Relaxed point defects in MgIn2N2 (P63/mmc)

Each is one defect in a periodic cell, named by the atoms that it adds and removes. Nearby atoms may have rearranged, and its site needn't be the most stable one. Unless it was free, the lattice is the bulk crystal's, which may come from another functional.

One interstitial N atom (In36Mg18N37, charge +2, atomic moments summing to 0.7 μB), loosely relaxed in r2SCAN:
91
Lattice="9.9135 0 0 4.9568 8.5853 0 0 0 15.3785" pbc="T T T"
Mg 4.947 2.856 0.064
Mg 8.261 2.86 0.07
Mg 11.565 3.055 0.111
Mg 6.604 5.739 0.068
Mg 9.914 5.735 0.054
Mg 13.209 5.735 0.054
Mg 8.387 8.496 0.128
Mg 14.741 8.497 0.136
Mg 11.563 8.579 0.052
N 3.319 1.898 1.344
N 6.602 1.898 1.316
N 4.942 4.769 1.319
N 8.262 4.772 1.321
N 11.561 4.782 1.342
N 9.919 7.622 1.337
N 13.201 7.623 1.337
N 9.877 1.911 1.361
N 6.601 7.604 1.36
In 1.643 0.95 2.46
In 4.97 0.953 2.498
In 8.232 0.955 2.501
In 3.31 3.817 2.495
In 6.601 3.812 2.459
In 9.895 3.823 2.499
In 4.947 6.655 2.504
In 8.255 6.657 2.504
In 11.56 6.676 2.496
In 1.653 0.942 5.26
In 4.96 0.945 5.287
In 8.258 0.943 5.288
In 3.306 3.805 5.282
In 6.609 3.803 5.255
In 9.91 3.805 5.283
In 4.957 6.661 5.284
In 8.261 6.662 5.283
In 11.566 6.666 5.279
N 3.304 1.897 6.415
N 6.61 1.906 6.42
N 9.915 1.897 6.415
N 4.965 4.752 6.414
N 8.253 4.753 6.416
N 11.566 4.762 6.414
N 6.609 7.621 6.416
N 9.915 7.62 6.416
N 13.217 7.619 6.418
Mg 4.981 2.866 7.685
Mg 8.242 2.865 7.683
Mg 11.571 2.879 7.663
Mg 3.306 5.718 7.703
Mg 6.612 5.692 7.682
Mg 9.92 5.72 7.701
Mg 4.947 8.558 7.664
Mg 8.279 8.559 7.666
Mg 11.568 8.568 7.704
N 1.662 0.941 8.979
N 4.978 0.942 9
N 8.26 0.943 9.004
N 3.31 3.826 8.992
N 6.617 3.808 9.024
N 9.926 3.822 8.996
N 4.95 6.66 8.989
N 8.284 6.659 8.989
N 11.574 6.676 9.013
In 3.314 1.905 10.042
In 9.928 1.901 10.041
In 6.619 7.61 10.048
In 6.618 1.898 10.144
In 4.96 4.765 10.139
In 8.275 4.764 10.138
In 11.575 4.771 10.138
In 9.923 7.622 10.141
In 13.227 7.622 10.141
In 3.558 2.089 12.784
In 9.666 2.082 12.795
In 6.608 7.364 12.785
In 6.609 1.918 12.99
In 4.959 4.786 12.991
In 8.261 4.787 12.994
In 11.57 4.797 12.953
In 9.917 7.647 12.957
In 13.22 7.648 12.956
N 1.675 0.964 13.449
N 4.923 0.974 14.104
N 8.296 0.974 14.105
N 3.291 3.812 14.112
N 6.61 3.828 14.12
N 9.928 3.815 14.11
N 4.976 6.719 14.108
N 8.244 6.72 14.111
N 11.567 6.696 14.111
N 1.613 1.062 14.669

One interstitial N atom (In36Mg18N37, charge -2, atomic moments summing to 0.6 μB), loosely relaxed in r2SCAN:
91
Lattice="9.9135 0 0 4.9568 8.5853 0 0 0 15.3785" pbc="T T T"
Mg 3.298 0.009 0.021
Mg 1.651 2.854 0.019
Mg 4.954 2.863 0.007
Mg 8.279 2.872 0.004
Mg 3.309 5.724 0.017
Mg 6.598 5.727 0.022
Mg 9.914 5.726 0.015
Mg 4.969 8.574 0.005
Mg 11.562 8.565 0.003
N 3.329 1.916 1.235
N 9.932 1.941 1.223
N 4.959 4.742 1.233
N 13.201 7.595 1.215
N 6.608 1.906 1.254
N 8.262 4.774 1.293
N 11.566 4.769 1.287
N 6.609 7.629 1.269
N 9.911 7.63 1.284
In 8.281 0.933 2.387
In 4.951 0.964 2.436
In 3.319 3.805 2.432
In 6.597 3.814 2.433
In 9.918 3.799 2.435
In 8.245 6.692 2.44
In 11.583 6.686 2.434
In 1.622 0.947 2.466
In 4.941 6.695 2.465
N 9.708 0.122 3.842
In 1.623 0.947 5.219
In 4.952 0.964 5.248
In 9.918 3.799 5.249
In 4.942 6.694 5.22
In 8.247 6.69 5.245
In 8.282 0.932 5.298
In 3.32 3.804 5.252
In 6.598 3.813 5.252
In 11.584 6.685 5.251
N 6.609 1.905 6.431
N 8.263 4.773 6.392
N 11.567 4.768 6.398
N 6.61 7.628 6.416
N 9.912 7.629 6.401
N 3.33 1.915 6.451
N 9.933 1.94 6.462
N 4.96 4.741 6.452
N 13.202 7.594 6.471
Mg 3.3 0.008 7.664
Mg 1.652 2.853 7.666
Mg 4.955 2.862 7.678
Mg 8.28 2.871 7.681
Mg 3.31 5.723 7.669
Mg 6.599 5.726 7.663
Mg 9.915 5.725 7.67
Mg 4.97 8.573 7.681
Mg 11.563 8.564 7.683
N 1.659 0.951 9
N 4.965 0.951 9
N 8.271 0.953 9
N 3.304 3.82 9.003
N 6.622 3.817 8.996
N 9.915 3.827 9
N 4.968 6.68 9.002
N 8.267 6.679 8.985
N 11.561 6.677 9.002
In 3.312 1.91 10.124
In 6.62 1.909 10.123
In 9.922 1.912 10.123
In 4.965 4.771 10.123
In 8.267 4.779 10.125
In 11.568 4.773 10.128
In 6.62 7.631 10.125
In 9.913 7.631 10.127
In 13.223 7.63 10.123
In 3.311 1.911 12.941
In 6.619 1.91 12.941
In 9.921 1.913 12.942
In 4.964 4.772 12.941
In 8.266 4.78 12.938
In 11.567 4.774 12.936
In 6.619 7.631 12.939
In 9.912 7.633 12.937
In 13.222 7.631 12.942
N 1.659 0.952 14.064
N 4.965 0.952 14.064
N 8.27 0.954 14.064
N 3.304 3.821 14.06
N 6.621 3.818 14.068
N 9.914 3.828 14.064
N 4.967 6.681 14.062
N 8.267 6.679 14.078
N 11.56 6.678 14.062

Mg in place of one In atom (In35Mg19N36, charge +1), loosely relaxed in r2SCAN:
90
Lattice="9.9135 0 0 4.9568 8.5853 0 0 0 15.3785" pbc="T T T"
Mg 4.956 2.859 0.01
Mg 3.305 5.716 0.011
Mg 6.61 5.718 0.013
Mg 9.91 5.751 0.013
Mg 8.287 8.56 0.013
Mg 11.539 8.563 0.015
Mg 1.722 2.897 0.07
Mg 8.191 2.896 0.067
Mg 4.956 8.497 0.066
N 3.305 1.898 1.296
N 6.605 1.899 1.295
N 9.912 1.9 1.277
N 4.954 4.761 1.296
N 8.258 4.767 1.297
N 11.563 4.766 1.297
N 6.61 7.62 1.296
N 9.913 7.625 1.293
N 13.214 7.621 1.294
In 1.648 0.945 2.441
In 4.954 0.946 2.448
In 8.26 0.946 2.441
In 6.596 3.811 2.45
In 9.91 3.806 2.443
In 11.562 6.669 2.45
In 3.309 3.811 2.451
In 4.953 6.659 2.45
In 8.259 6.67 2.451
In 1.648 0.943 5.258
In 4.953 0.941 5.267
In 8.258 0.942 5.257
In 3.308 3.807 5.254
In 6.599 3.808 5.255
In 9.911 3.804 5.257
In 4.954 6.657 5.253
In 8.262 6.667 5.265
In 11.56 6.667 5.265
N 3.304 1.901 6.393
N 6.604 1.902 6.392
N 9.91 1.897 6.396
N 4.954 4.758 6.394
N 8.254 4.759 6.391
N 11.569 4.759 6.391
N 6.605 7.616 6.392
N 9.912 7.621 6.406
N 13.219 7.615 6.391
Mg 1.699 2.88 7.649
Mg 8.213 2.881 7.647
Mg 4.956 8.52 7.648
Mg 4.955 2.854 7.697
Mg 3.305 5.713 7.695
Mg 6.611 5.715 7.694
Mg 9.91 5.705 7.698
Mg 8.249 8.579 7.699
Mg 11.58 8.583 7.698
N 1.655 0.948 8.976
N 8.259 0.946 8.972
N 4.959 0.962 9.01
N 3.311 3.813 8.98
N 6.607 3.813 8.979
N 9.916 3.809 8.976
N 4.96 6.665 8.978
N 8.259 6.668 8.994
N 11.579 6.665 9.006
Mg 9.912 1.9 9.628
In 3.275 1.906 10.113
In 6.642 1.908 10.113
In 8.275 4.745 10.109
In 11.556 4.736 10.113
In 4.96 4.764 10.119
In 6.601 7.645 10.107
In 9.918 7.626 10.116
In 13.239 7.648 10.109
In 3.328 1.922 12.929
In 6.595 1.926 12.928
In 8.238 4.785 12.93
In 11.594 4.778 12.929
In 6.614 7.596 12.93
In 9.918 7.629 12.927
In 13.229 7.603 12.93
In 4.959 4.764 12.95
In 9.921 1.908 13.281
N 1.681 0.928 14.087
N 8.241 0.936 14.086
N 4.962 0.954 14.074
N 3.303 3.81 14.096
N 6.614 3.812 14.095
N 9.912 3.846 14.088
N 4.961 6.674 14.095
N 8.268 6.677 14.086
N 11.571 6.675 14.077

Mg in place of one In atom (In35Mg19N36, charge -1), loosely relaxed in r2SCAN:
90
Lattice="9.9135 0 0 4.9568 8.5853 0 0 0 15.3785" pbc="T T T"
N 3.303 1.901 1.298
N 6.606 1.901 1.299
N 9.911 1.9 1.303
N 4.954 4.762 1.292
N 8.258 4.763 1.301
N 11.564 4.763 1.3
N 6.607 7.622 1.3
N 9.911 7.623 1.301
N 13.215 7.622 1.3
In 1.65 0.945 2.432
In 4.954 0.946 2.435
In 8.257 0.945 2.432
In 3.3 3.807 2.43
In 6.607 3.807 2.43
In 9.91 3.808 2.432
In 4.954 6.67 2.431
In 8.258 6.669 2.44
In 11.562 6.669 2.439
In 1.65 0.941 5.26
In 4.952 0.939 5.268
In 8.255 0.94 5.26
In 3.303 3.805 5.261
In 6.604 3.804 5.261
In 9.91 3.803 5.26
In 4.953 6.662 5.259
In 8.26 6.667 5.266
In 11.561 6.666 5.267
N 3.301 1.9 6.395
N 6.605 1.899 6.395
N 9.91 1.894 6.387
N 4.955 4.758 6.402
N 8.257 4.757 6.396
N 11.565 4.756 6.396
N 6.603 7.617 6.396
N 9.911 7.62 6.404
N 13.219 7.617 6.396
Mg 3.285 0.004 7.714
Mg 6.629 0.003 7.715
Mg 4.957 2.85 7.711
Mg 1.65 2.851 7.705
Mg 8.265 2.851 7.703
Mg 3.302 5.715 7.71
Mg 6.613 5.715 7.71
Mg 9.914 5.693 7.715
Mg 4.957 8.576 7.701
N 1.648 0.957 8.97
N 4.958 0.955 8.999
N 8.271 0.954 8.971
N 3.312 3.813 8.988
N 6.609 3.812 8.986
N 9.918 3.793 8.972
N 4.959 6.668 8.986
N 8.257 6.668 8.995
N 11.575 6.667 8.999
Mg 9.915 1.901 9.881
In 3.272 1.899 10.129
In 6.647 1.899 10.128
In 8.286 4.737 10.126
In 11.547 4.734 10.128
In 4.962 4.764 10.13
In 9.917 7.624 10.125
In 6.6 7.66 10.125
In 13.236 7.659 10.128
In 9.918 1.906 12.811
In 3.296 1.901 12.95
In 4.962 4.769 12.949
In 8.278 4.76 12.95
In 6.61 7.645 12.949
In 6.626 1.901 12.95
In 11.558 4.761 12.951
In 9.916 7.628 12.95
In 13.225 7.644 12.95
N 1.659 0.95 14.108
N 8.261 0.949 14.108
N 4.96 0.951 14.095
N 3.308 3.814 14.09
N 6.613 3.814 14.091
N 9.917 3.816 14.108
N 4.96 6.675 14.092
N 8.263 6.675 14.094
N 11.569 6.676 14.095
Mg 3.299 -0.001 15.374
Mg 6.617 0 15.373
Mg 9.915 0.021 15.352
Mg 8.285 2.845 15.353
Mg 11.545 2.845 15.353
Mg 4.958 2.854 15.372
Mg 6.613 5.721 15.372
Mg 9.914 5.712 15.374
Mg 13.215 5.721 15.373

Mg in place of one N atom (In36Mg19N35, charge +1), loosely relaxed in r2SCAN:
90
Lattice="9.9135 0 0 4.9568 8.5853 0 0 0 15.3785" pbc="T T T"
Mg 2.112 3.131 0.026
Mg 7.794 3.163 0.049
Mg 6.613 5.723 -0.001
Mg 6.616 0 0.057
Mg 9.905 5.733 0.052
Mg 4.98 8.019 0.059
Mg 8.262 8.567 0.05
N 3.276 1.916 1.34
N 6.613 1.925 1.325
N 4.929 4.743 1.306
N 8.188 4.808 1.304
N 11.571 4.751 1.334
N 6.606 7.536 1.304
N 9.914 7.632 1.329
N 13.232 7.598 1.316
In 1.542 0.915 2.41
In 8.362 0.991 2.444
In 9.842 3.747 2.411
In 4.951 0.955 2.478
In 3.309 3.816 2.546
In 6.567 3.834 2.539
In 4.952 6.617 2.538
In 8.256 6.671 2.485
In 11.562 6.671 2.482
In 1.673 0.949 5.255
In 4.956 0.957 5.274
In 8.262 0.955 5.268
In 3.305 3.819 5.316
In 6.605 3.822 5.308
In 9.92 3.85 5.253
In 4.957 6.67 5.306
In 8.27 6.681 5.275
In 11.565 6.677 5.273
N 3.314 1.91 6.422
N 6.613 1.907 6.409
N 9.924 1.919 6.378
N 4.957 4.769 6.434
N 8.258 4.775 6.415
N 11.576 4.78 6.428
N 6.611 7.63 6.409
N 9.921 7.639 6.406
N 13.219 7.637 6.411
Mg 3.312 0.003 7.7
Mg 6.612 0.004 7.699
Mg 1.667 2.875 7.675
Mg 4.961 2.854 7.703
Mg 8.256 2.88 7.677
Mg 6.627 5.736 7.702
Mg 9.918 5.733 7.701
Mg 13.211 5.736 7.705
Mg 4.966 8.573 7.678
N 1.671 0.948 8.972
N 4.969 0.958 9.003
N 8.257 0.954 8.977
N 3.303 3.817 8.98
N 6.62 3.818 8.985
N 9.915 3.841 8.972
N 4.962 6.69 8.985
N 8.273 6.689 8.993
N 11.572 6.692 9.003
In 9.925 1.919 10.019
In 3.312 1.914 10.117
In 6.616 1.918 10.123
In 4.96 4.773 10.087
In 8.265 4.782 10.118
In 11.573 4.778 10.115
In 6.619 7.634 10.119
In 9.92 7.639 10.141
In 13.227 7.637 10.123
In 9.918 1.911 12.769
In 3.294 1.878 12.943
In 6.63 1.886 12.95
In 4.957 4.77 12.86
In 8.295 4.777 12.946
In 11.536 4.778 12.942
In 9.923 7.638 12.968
In 6.629 7.661 12.95
In 13.21 7.661 12.953
N 3.357 3.847 14.023
N 6.554 3.858 14.027
N 4.964 6.607 14.026
N 4.96 0.971 14.117
N 8.259 6.677 14.115
N 11.58 6.672 14.119
N 1.563 1.006 14.232
N 8.346 1.003 14.206
N 9.913 3.709 14.238
Mg 9.896 1.889 15.333
Mg 4.955 2.875 15.362
Mg 3.308 5.714 15.37

Mg in place of one N atom (In36Mg19N35, charge +3), loosely relaxed in r2SCAN:
90
Lattice="9.9135 0 0 4.9568 8.5853 0 0 0 15.3785" pbc="T T T"
Mg 2.122 3.135 0.026
Mg 7.777 3.165 0.041
Mg 6.617 5.726 -0.001
Mg 9.917 5.743 0.039
Mg 4.976 8.006 0.046
Mg 8.277 8.576 0.037
Mg 11.562 8.584 0.031
N 3.295 1.931 1.334
N 6.624 1.938 1.333
N 4.952 4.765 1.312
N 8.233 4.769 1.321
N 11.582 4.755 1.331
N 6.593 7.603 1.321
N 9.92 7.636 1.324
N 13.251 7.623 1.33
In 1.638 0.955 2.461
In 4.961 0.956 2.479
In 8.28 0.962 2.469
In 9.909 3.802 2.462
In 8.267 6.681 2.482
In 11.568 6.682 2.481
In 3.337 3.835 2.554
In 6.571 3.843 2.554
In 4.962 6.625 2.554
In 1.65 0.95 5.285
In 4.953 0.948 5.277
In 8.254 0.949 5.286
In 3.307 3.817 5.314
In 6.598 3.817 5.318
In 9.909 3.813 5.285
In 4.953 6.666 5.319
In 8.263 6.677 5.279
In 11.559 6.676 5.276
N 3.305 1.9 6.404
N 6.601 1.902 6.405
N 9.91 1.904 6.399
N 4.952 4.766 6.443
N 8.261 4.773 6.405
N 11.559 4.773 6.403
N 6.613 7.628 6.406
N 9.913 7.63 6.41
N 13.209 7.627 6.406
Mg 4.955 2.844 7.707
Mg 1.67 2.872 7.684
Mg 8.24 2.872 7.686
Mg 6.622 5.73 7.708
Mg 9.912 5.726 7.702
Mg 13.202 5.731 7.707
Mg 4.955 8.562 7.686
Mg 8.263 8.584 7.702
Mg 11.561 8.583 7.704
N 1.67 0.945 8.974
N 8.247 0.947 8.973
N 4.958 0.956 9.01
N 3.295 3.811 8.996
N 6.62 3.811 8.997
N 9.913 3.838 8.974
N 4.957 6.69 8.997
N 8.26 6.678 9.007
N 11.568 6.679 9.009
In 9.915 1.912 9.994
In 3.302 1.907 10.12
In 6.615 1.906 10.123
In 4.959 4.771 10.083
In 8.268 4.77 10.121
In 11.562 4.769 10.119
In 6.611 7.638 10.121
In 9.915 7.632 10.137
In 13.219 7.639 10.123
In 9.918 1.913 12.716
In 3.305 1.896 12.944
In 6.619 1.901 12.94
In 4.96 4.772 12.854
In 8.28 4.782 12.943
In 11.557 4.78 12.943
In 6.625 7.645 12.943
In 13.217 7.646 12.942
In 9.922 7.639 12.959
N 3.366 3.852 14.031
N 6.551 3.861 14.026
N 4.965 6.603 14.024
N 4.96 0.971 14.113
N 8.257 6.678 14.115
N 11.58 6.674 14.114
N 1.564 1.009 14.195
N 8.339 1.003 14.167
N 9.916 3.711 14.198
Mg 9.893 1.892 15.25
Mg 4.957 2.887 15.362
Mg 3.321 5.713 15.366

Mg in place of one N atom (In36Mg19N35, charge -1), relaxed in r2SCAN:
90
Lattice="9.9135 0 0 4.9568 8.5853 0 0 0 15.3785" pbc="T T T"
Mg 9.926 1.895 0.008
Mg 2.117 3.14 0.022
Mg 6.623 5.714 0.005
Mg 9.899 5.722 0.046
Mg 13.19 5.715 0.009
Mg 7.801 3.127 0.068
Mg 4.941 8.016 0.088
Mg 8.236 8.559 0.063
Mg 11.568 8.567 0.08
N 6.591 1.896 1.336
N 4.916 4.694 1.326
N 8.163 4.822 1.299
N 11.575 4.757 1.329
N 6.614 7.466 1.281
N 13.188 7.498 1.295
N 9.904 7.622 1.326
N 3.233 1.888 1.357
In 1.46 0.853 2.418
In 8.437 0.944 2.414
In 9.823 3.698 2.361
In 4.936 0.941 2.484
In 6.576 3.802 2.54
In 4.941 6.593 2.524
In 11.545 6.65 2.492
In 8.249 6.655 2.487
In 3.275 3.787 2.556
In 1.681 0.972 5.243
In 8.27 0.979 5.242
In 9.924 3.884 5.219
In 4.957 0.97 5.272
In 3.301 3.827 5.313
In 6.611 3.833 5.303
In 4.959 6.687 5.294
In 8.264 6.69 5.268
In 11.569 6.686 5.273
N 3.327 1.926 6.44
N 6.614 1.918 6.412
N 9.925 1.943 6.383
N 4.955 4.781 6.424
N 8.251 4.795 6.428
N 11.59 4.798 6.45
N 6.612 7.642 6.414
N 9.919 7.648 6.405
N 13.222 7.656 6.407
Mg 0.014 0.009 7.666
Mg 3.316 0.017 7.696
Mg 6.624 0.021 7.695
Mg 4.968 2.871 7.7
Mg 8.271 2.893 7.665
Mg 11.578 2.891 7.67
Mg 6.624 5.747 7.697
Mg 9.921 5.742 7.697
Mg 13.223 5.747 7.699
N 1.677 0.965 8.971
N 4.976 0.965 8.991
N 8.265 0.968 8.97
N 3.317 3.83 8.985
N 6.622 3.836 8.967
N 9.925 3.851 8.971
N 4.975 6.693 8.964
N 8.278 6.703 8.999
N 11.58 6.706 8.994
In 9.927 1.929 10.04
In 3.324 1.928 10.117
In 6.623 1.939 10.122
In 4.971 4.787 10.1
In 8.269 4.786 10.117
In 11.583 4.791 10.113
In 13.245 7.647 10.122
In 6.616 7.65 10.122
In 9.932 7.653 10.142
In 9.906 1.899 12.792
In 3.289 1.874 12.942
In 4.969 4.774 12.861
In 8.304 4.761 12.944
In 11.534 4.77 12.931
In 6.65 1.846 12.958
In 6.622 7.676 12.956
In 9.928 7.65 12.963
In 13.191 7.692 12.958
N 6.562 3.842 14.032
N 3.368 3.851 14.021
N 4.957 6.616 14.023
N 4.948 0.978 14.126
N 8.267 6.674 14.085
N 11.567 6.659 14.102
N 1.568 1.028 14.229
N 9.932 3.707 14.21
N 8.376 1.016 14.288
Mg 4.96 2.858 15.373

Mg in place of one N atom (In36Mg19N35, charge +2, atomic moments summing to 0.6 μB), loosely relaxed in r2SCAN:
90
Lattice="9.9135 0 0 4.9568 8.5853 0 0 0 15.3785" pbc="T T T"
Mg 2.115 3.134 0.028
Mg 7.787 3.166 0.049
Mg 6.614 5.724 0.005
Mg 9.905 5.737 0.048
Mg 8.267 8.567 0.046
Mg 11.568 8.583 0.049
Mg 4.979 8.013 0.06
N 3.281 1.919 1.337
N 6.615 1.929 1.327
N 4.935 4.749 1.313
N 8.201 4.799 1.309
N 11.572 4.752 1.334
N 6.605 7.552 1.31
N 9.915 7.633 1.328
N 13.236 7.602 1.322
In 1.564 0.927 2.41
In 8.329 0.978 2.445
In 9.858 3.761 2.421
In 4.953 0.954 2.479
In 6.571 3.839 2.546
In 4.957 6.62 2.546
In 8.26 6.672 2.486
In 11.562 6.674 2.483
In 3.315 3.821 2.552
In 1.663 0.951 5.26
In 4.956 0.954 5.274
In 8.262 0.954 5.271
In 3.307 3.82 5.312
In 6.603 3.822 5.307
In 9.917 3.838 5.261
In 4.957 6.668 5.307
In 8.266 6.678 5.275
In 11.564 6.676 5.274
N 3.31 1.906 6.413
N 6.61 1.906 6.406
N 9.92 1.916 6.386
N 4.956 4.768 6.441
N 8.259 4.775 6.414
N 11.57 4.778 6.42
N 6.612 7.631 6.407
N 9.917 7.635 6.41
N 13.217 7.634 6.409
Mg 3.309 0.003 7.699
Mg 6.611 0.003 7.698
Mg 1.669 2.874 7.678
Mg 4.96 2.851 7.705
Mg 8.252 2.878 7.679
Mg 6.626 5.734 7.706
Mg 9.916 5.73 7.701
Mg 13.209 5.735 7.707
Mg 4.964 8.571 7.679
N 1.673 0.948 8.977
N 4.965 0.958 9.008
N 8.254 0.952 8.977
N 3.301 3.815 8.993
N 6.622 3.815 8.996
N 9.917 3.84 8.978
N 4.962 6.693 8.996
N 8.269 6.686 9.005
N 11.572 6.687 9.009
In 9.921 1.914 10.008
In 3.309 1.911 10.122
In 6.618 1.911 10.124
In 4.962 4.774 10.089
In 8.268 4.778 10.123
In 11.569 4.776 10.12
In 6.616 7.639 10.125
In 9.92 7.638 10.142
In 13.224 7.642 10.124
In 9.921 1.912 12.739
In 3.303 1.89 12.941
In 6.623 1.898 12.946
In 4.959 4.772 12.861
In 8.283 4.779 12.944
In 11.55 4.779 12.942
In 6.625 7.649 12.945
In 13.216 7.65 12.949
In 9.922 7.638 12.962
N 3.361 3.85 14.028
N 6.552 3.858 14.028
N 4.964 6.606 14.028
N 4.961 0.97 14.114
N 8.259 6.677 14.11
N 11.579 6.674 14.115
N 1.567 1.008 14.204
N 8.344 1.003 14.181
N 9.915 3.709 14.211
Mg 9.896 1.888 15.303
Mg 4.955 2.877 15.369
Mg 3.31 5.714 15.376

In in place of one Mg atom (In37Mg17N36, charge +1), loosely relaxed in r2SCAN:
90
Lattice="9.9135 0 0 4.9568 8.5853 0 0 0 15.3785" pbc="T T T"
Mg 3.33 0.003 -0.001
Mg 6.578 0.001 0.001
In 9.913 0.002 0.001
Mg 4.956 2.862 0.002
Mg 8.245 2.89 -0.001
Mg 3.292 5.698 0.002
Mg 6.628 5.701 0
N 3.297 1.903 1.289
N 6.612 1.904 1.289
N 9.909 1.892 1.322
N 4.953 4.776 1.29
N 8.258 4.768 1.294
N 11.561 4.767 1.293
N 6.596 7.636 1.321
N 9.91 7.628 1.293
N 13.221 7.633 1.327
In 4.953 0.953 2.439
In 3.303 3.811 2.44
In 6.601 3.812 2.441
In 9.908 3.829 2.445
In 8.27 6.667 2.445
In 11.55 6.667 2.447
In 1.679 0.969 2.487
In 8.226 0.966 2.489
In 4.952 6.644 2.488
In 1.652 0.954 5.279
In 4.956 0.955 5.257
In 8.257 0.954 5.279
In 3.304 3.813 5.257
In 6.604 3.812 5.257
In 9.91 3.813 5.262
In 4.954 6.674 5.278
In 8.257 6.675 5.265
In 11.565 6.677 5.264
N 3.307 1.909 6.398
N 6.604 1.909 6.399
N 9.912 1.91 6.4
N 4.955 4.765 6.398
N 8.258 4.767 6.392
N 11.565 4.767 6.391
N 6.609 7.629 6.401
N 9.912 7.631 6.391
N 13.215 7.629 6.402
Mg 0 0.002 7.689
Mg 3.312 0.001 7.688
Mg 6.603 0.001 7.688
Mg 1.656 2.868 7.688
Mg 4.957 2.863 7.685
Mg 8.259 2.869 7.689
Mg 3.302 5.719 7.688
Mg 6.613 5.718 7.688
Mg 9.915 5.725 7.691
N 1.657 0.958 8.975
N 4.959 0.956 8.985
N 8.262 0.959 8.976
N 3.306 3.82 8.985
N 6.614 3.82 8.985
N 9.917 3.823 8.979
N 4.959 6.678 8.976
N 8.267 6.679 8.978
N 11.565 6.679 8.978
In 3.306 1.911 10.113
In 6.614 1.912 10.113
In 9.917 1.914 10.097
In 4.961 4.775 10.113
In 8.268 4.775 10.119
In 11.568 4.775 10.119
In 6.614 7.635 10.097
In 9.917 7.633 10.12
In 13.219 7.634 10.097
In 3.322 1.922 12.932
In 6.603 1.924 12.932
In 9.921 1.949 12.89
In 4.964 4.761 12.935
In 8.271 4.779 12.937
In 11.57 4.779 12.938
In 6.645 7.622 12.89
In 9.918 7.637 12.939
In 13.194 7.621 12.892
N 1.651 0.955 14.052
N 4.963 0.963 14.085
N 8.278 0.955 14.056
N 3.31 3.823 14.085
N 6.615 3.822 14.084
N 9.919 3.816 14.087
N 4.963 6.697 14.057
N 8.26 6.686 14.088
N 11.574 6.687 14.088
Mg 11.581 2.894 15.376
Mg 9.915 5.729 15.375

In in place of one N atom (In37Mg18N35, charge +2), loosely relaxed in r2SCAN:
90
Lattice="9.9135 0 0 4.9568 8.5853 0 0 0 15.3785" pbc="T T T"
Mg 3.303 0.002 0.019
Mg 6.616 0.006 0.014
Mg 2.162 3.161 0.036
Mg 9.912 5.725 0.026
Mg 7.741 3.172 0.05
Mg 4.955 7.954 0.069
N 3.28 1.919 1.331
N 6.631 1.921 1.329
N 11.565 4.746 1.332
N 4.951 4.766 1.311
N 8.246 4.756 1.321
N 6.587 7.624 1.326
N 9.915 7.635 1.306
N 13.236 7.638 1.335
In 1.614 0.975 2.528
In 4.956 0.951 2.471
In 8.294 0.976 2.529
In 3.328 3.831 2.549
In 9.91 3.763 2.529
In 8.27 6.681 2.479
In 11.558 6.68 2.476
In 6.576 3.836 2.551
In 4.956 6.633 2.558
In 1.657 0.939 5.323
In 8.25 0.945 5.325
In 4.955 0.957 5.267
In 3.297 3.811 5.307
In 6.605 3.814 5.311
In 9.905 3.833 5.321
In 4.953 6.671 5.315
In 8.261 6.675 5.27
In 11.567 6.674 5.269
N 3.316 1.905 6.421
N 6.592 1.909 6.424
N 9.911 1.908 6.423
N 4.95 4.762 6.415
N 8.245 4.78 6.43
N 11.573 4.781 6.425
N 6.611 7.612 6.428
N 9.915 7.633 6.392
N 13.212 7.615 6.427
Mg 1.674 2.876 7.687
Mg 4.955 2.852 7.697
Mg 8.234 2.88 7.689
Mg 6.62 5.729 7.701
Mg 9.914 5.743 7.706
Mg 13.207 5.727 7.699
Mg 4.958 8.553 7.692
Mg 8.278 8.576 7.705
Mg 11.549 8.576 7.705
N 1.674 0.944 8.96
N 4.958 0.948 9
N 8.242 0.944 8.962
N 3.302 3.816 8.98
N 6.615 3.819 8.98
N 9.914 3.841 8.96
N 4.961 6.683 8.979
N 8.273 6.685 9.007
N 11.56 6.683 9.004
In 9.915 1.91 9.969
In 3.307 1.912 10.106
In 6.609 1.914 10.106
In 4.958 4.772 10.089
In 8.265 4.771 10.11
In 11.567 4.77 10.108
In 6.611 7.634 10.111
In 13.223 7.631 10.108
In 9.918 7.636 10.154
In 9.916 1.912 12.628
In 4.963 4.776 12.84
In 3.327 1.907 12.891
In 6.594 1.902 12.888
In 8.264 4.792 12.905
In 11.571 4.791 12.898
In 6.627 7.627 12.904
In 13.204 7.624 12.893
In 9.92 7.638 12.968
N 1.62 0.993 14.021
N 8.291 0.977 14.003
N 9.921 3.756 14.045
N 3.374 3.859 14.022
N 6.547 3.859 14.018
N 4.961 6.603 14.017
N 4.957 0.981 14.102
N 8.25 6.672 14.114
N 11.584 6.665 14.106
In 9.903 1.878 15.345
Mg 4.957 2.871 15.348
Mg 3.303 5.718 15.355
Mg 6.626 5.729 15.372
